Relaxed structures from a DFT study of C on O's site in MgO (Fm-3m)

They can include metastable forms, forms that only their symmetry keeps from distorting, and reference structures, such as a clean host or a free molecule. Many lattices were held, and may come from another functional. Learned potentials proposed many of the starting structures, and made any amorphous part.

A supercell with the defect (1 C, 80 Mg and 79 O atoms, charge +1, net moment 3 μB), relaxed in HSE06:
160
Lattice="4.2038 8.4076 -8.4076 8.4076 8.4076 4.2038 8.4076 -8.4076 4.2038" pbc="T T T"
Mg 4.201 6.308 -6.306
O 6.307 6.308 -6.302
Mg 6.286 8.408 -6.321
O 8.417 8.408 -6.297
O 8.404 2.098 -4.206
Mg 10.509 2.089 -4.204
Mg 4.201 4.202 -4.203
O 6.304 4.203 -4.206
Mg 8.393 4.182 -4.205
O 10.51 4.171 -4.204
Mg 10.509 6.156 -4.204
O 4.198 6.303 -4.204
Mg 6.285 6.291 -4.205
O 8.416 6.313 -4.205
O 12.603 6.314 -4.203
O 6.274 8.408 -4.205
Mg 8.259 8.408 -4.205
C 10.509 8.408 -4.203
O 8.416 10.502 -4.204
O 12.603 10.502 -4.203
Mg 10.51 10.659 -4.204
O 10.509 12.644 -4.204
O 8.409 0 -2.106
Mg 10.51 0 -2.104
O 12.608 0 -2.103
O 2.102 2.105 -2.097
Mg 4.204 2.105 -2.102
O 6.305 2.105 -2.107
Mg 8.407 2.099 -2.105
O 10.507 2.098 -2.099
Mg 12.608 2.1 -2.102
O 14.715 2.099 -2.098
O 4.204 4.204 -2.102
Mg 6.305 4.205 -2.104
O 8.41 4.205 -2.106
Mg 10.508 4.182 -2.087
O 12.608 4.204 -2.105
Mg 14.713 4.204 -2.102
O 6.308 6.309 -2.107
Mg 8.407 6.304 -2.102
O 10.509 6.314 -2.11
Mg 12.612 6.304 -2.102
O 14.712 6.308 -2.106
O 8.416 8.408 -2.112
O 12.602 8.408 -2.111
Mg 14.733 8.408 -2.087
Mg 8.407 10.511 -2.102
O 10.509 10.502 -2.11
Mg 12.612 10.511 -2.101
O 14.712 10.507 -2.106
Mg 10.508 12.633 -2.087
O 12.607 12.611 -2.105
Mg 14.713 12.611 -2.102
Mg 10.509 8.408 -1.953
O 10.507 -4.203 0.001
Mg 6.307 -2.117 -0.021
O 8.404 -2.099 0.001
Mg 10.508 -2.102 0.002
O 2.105 0 0.002
Mg 4.191 0 -0.019
O 6.307 0 -0.031
Mg 8.422 0 -0.02
O 10.508 0 0.003
Mg 12.602 0 -0.002
Mg 2.104 2.101 0.001
O 4.209 2.099 0.003
Mg 6.307 2.117 -0.021
O 8.404 2.099 0.001
Mg 10.508 2.101 0.002
O 12.606 2.105 0
Mg 14.692 2.117 -0.001
Mg 4.206 4.202 -0.001
O 6.308 4.204 -0.002
Mg 8.408 4.204 0
O 10.507 4.203 0.001
Mg 12.609 4.205 0
O 14.712 4.204 -0.002
Mg 16.801 4.225 -0.001
Mg 6.307 6.306 -0.003
O 8.411 6.309 -0.002
Mg 10.508 6.291 0.02
O 12.606 6.309 -0.003
Mg 14.711 6.306 -0.001
O 16.812 6.31 -0.002
Mg 18.917 6.318 0
Mg 8.392 8.408 0.02
O 10.508 8.408 0.031
Mg 12.624 8.408 0.019
O 14.711 8.408 -0.002
Mg 16.817 8.408 0.001
O 18.917 8.408 0
Mg 10.508 10.525 0.021
O 12.607 10.507 -0.003
Mg 14.711 10.509 -0.001
Mg 6.306 0 1.953
O 4.208 -4.203 2.105
Mg 6.307 -4.225 2.087
O 8.405 -4.203 2.106
Mg 10.51 -4.202 2.104
Mg 4.203 -2.103 2.101
O 6.306 -2.094 2.11
Mg 8.408 -2.103 2.102
O 10.507 -2.099 2.107
Mg 12.611 -2.105 2.102
O 8.399 0 2.111
Mg 10.529 0 2.09
O 12.611 0 2.102
Mg 14.694 0 2.114
Mg 4.204 2.104 2.101
O 6.306 2.094 2.11
Mg 8.408 2.104 2.102
O 10.507 2.099 2.107
Mg 12.611 2.105 2.102
O 14.716 2.099 2.097
O 4.207 4.203 2.104
Mg 6.306 4.225 2.087
O 8.405 4.203 2.106
Mg 10.51 4.202 2.104
O 12.611 4.204 2.102
Mg 14.713 4.202 2.1
O 16.818 4.203 2.098
O 6.308 6.31 2.098
Mg 8.408 6.308 2.105
O 10.51 6.303 2.107
Mg 12.611 6.303 2.102
O 14.713 6.303 2.096
Mg 16.815 6.308 2.099
O 18.915 6.31 2.105
O 8.407 8.408 2.105
Mg 10.507 8.408 2.111
O 12.611 8.408 2.102
Mg 14.716 8.407 2.093
O 8.411 -6.31 4.205
Mg 8.422 -4.225 4.205
O 10.511 -4.204 4.206
Mg 10.53 -2.117 4.205
O 12.617 -2.105 4.203
Mg 8.556 0 4.205
O 10.541 0 4.205
Mg 12.621 0 4.206
O 14.715 0 4.201
Mg 10.53 2.117 4.205
O 12.617 2.105 4.203
Mg 14.714 2.102 4.201
O 16.819 2.099 4.202
Mg 8.422 4.225 4.205
O 10.511 4.204 4.206
Mg 12.614 4.205 4.203
O 14.716 4.203 4.202
Mg 16.815 4.204 4.204
O 8.411 6.31 4.206
Mg 10.512 6.306 4.205
O 12.616 6.308 4.206
Mg 12.614 -2.099 6.305
O 12.615 0 6.306
Mg 14.713 0 6.308
Mg 12.614 2.099 6.305
O 14.715 2.098 6.302
Mg 16.816 2.099 6.309
Mg 16.813 0 8.407
